Relaxed structures: Cmcm HfTe5(010) on Fd-3m Ge(111)

1 cell of HfTe5(010) on 4 of Ge(111), with [100] along [10-1]; the film is strained by +1.1% and +0.2% in the plane and −0.3% along its normal. The learned potential PET-MAD placed the film on the substrate, for up to three pairs of terminations. DFT then relaxed up to 6 Å on each side of the interface, with the rest of the substrate held and the rest of the film rigid, and the same atoms of each slab alone.

The interface (56 Ge, 4 H, 4 Hf and 20 Te atoms), relaxed in r2SCAN+rVV10:
84
Lattice="4.0008 0 0 0 13.8592 0 0 0 50.4" pbc="T T F"
H 2.011 1.156 6.764
H 0.011 4.621 6.764
H 2.011 8.085 6.764
H 0.011 11.55 6.764
Ge 2.009 1.157 8.306
Ge 0.009 4.622 8.306
Ge 2.009 8.086 8.306
Ge 0.009 11.551 8.306
Ge 0.008 2.312 9.085
Ge 2.008 5.776 9.085
Ge 0.008 9.241 9.085
Ge 2.008 12.706 9.085
Ge 0.007 2.311 11.53
Ge 2.008 5.775 11.53
Ge 0.007 9.24 11.53
Ge 2.008 12.705 11.53
Ge 0.007 0 12.352
Ge 2.007 3.465 12.352
Ge 0.007 6.93 12.352
Ge 2.007 10.395 12.352
Ge 0 0 14.802
Ge 2 3.465 14.802
Ge 0 6.93 14.802
Ge 2 10.394 14.802
Ge 2 1.155 15.618
Ge 0 4.62 15.618
Ge 2 8.085 15.618
Ge 0 11.549 15.618
Ge 2 1.155 18.068
Ge 0 4.62 18.068
Ge 2 8.085 18.068
Ge 0 11.549 18.068
Ge 0 2.31 18.885
Ge 2 5.775 18.885
Ge 0 9.239 18.885
Ge 2 12.704 18.885
Ge 0 2.31 21.335
Ge 2 5.775 21.335
Ge 0 9.239 21.335
Ge 2 12.704 21.335
Ge 0 0 22.151
Ge 2 3.465 22.151
Ge 0 6.93 22.151
Ge 2 10.394 22.151
Ge 3.999 0.032 24.611
Ge 3.998 6.921 24.617
Ge 1.998 10.376 24.57
Ge 1.998 3.509 24.652
Ge 3.998 11.551 25.312
Ge 1.998 1.2 25.439
Ge 1.998 8.08 25.418
Ge 3.999 4.648 25.543
Ge 3.996 11.525 27.722
Ge 1.995 1.184 27.927
Ge 1.995 7.966 27.882
Ge 3.994 4.584 28.073
Ge 3.995 9.24 28.506
Ge 1.996 12.66 28.476
Ge 3.996 2.247 28.852
Ge 1.994 5.733 28.935
Te 1.994 12.765 31.027
Te 3.994 9.11 31.12
Te 1.993 3.362 32.384
Hf 1.994 10.54 32.675
Te 3.992 5.948 32.953
Te 3.994 0.972 33.278
Te 1.992 7.768 34.056
Te 1.993 13.021 34.461
Hf 3.994 3.545 34.657
Te 3.994 10.337 34.794
Te 1.997 2.212 36.308
Te 1.989 4.96 36.298
Te 1.992 9.141 38.441
Te 1.995 11.888 38.444
Te 3.99 3.599 39.761
Hf 3.996 10.513 40.13
Te 1.991 1.007 40.423
Te 1.987 6.158 40.423
Te 3.988 7.92 41.615
Te 3.985 13.103 41.616
Hf 1.989 3.584 41.943
Te 1.993 10.528 42.323
Te 3.992 2.203 43.63
Te 3.987 4.954 43.634

The strained slab of Cmcm HfTe5(010) alone (4 Hf and 20 Te atoms), relaxed in r2SCAN+rVV10:
24
Lattice="4.0008 0 0 0 13.8592 0 0 0 25.6" pbc="T T F"
Te 3.987 9.176 6.508
Te 3.986 11.925 6.508
Te 1.991 3.617 7.86
Hf 1.986 10.55 8.18
Te 3.989 1.058 8.548
Te 3.989 6.185 8.543
Te 1.987 7.988 9.704
Te 1.988 13.112 9.706
Hf 3.992 3.621 10.057
Te 3.987 10.545 10.377
Te 1.997 2.251 11.734
Te 1.989 4.998 11.724
Te 1.992 9.179 13.868
Te 1.995 11.927 13.871
Te 3.99 3.638 15.188
Hf 3.996 10.551 15.556
Te 1.991 1.046 15.85
Te 1.987 6.196 15.849
Te 3.988 7.958 17.041
Te 3.985 13.141 17.042
Hf 1.989 3.623 17.369
Te 1.993 10.566 17.749
Te 3.992 2.241 19.056
Te 3.987 4.993 19.06
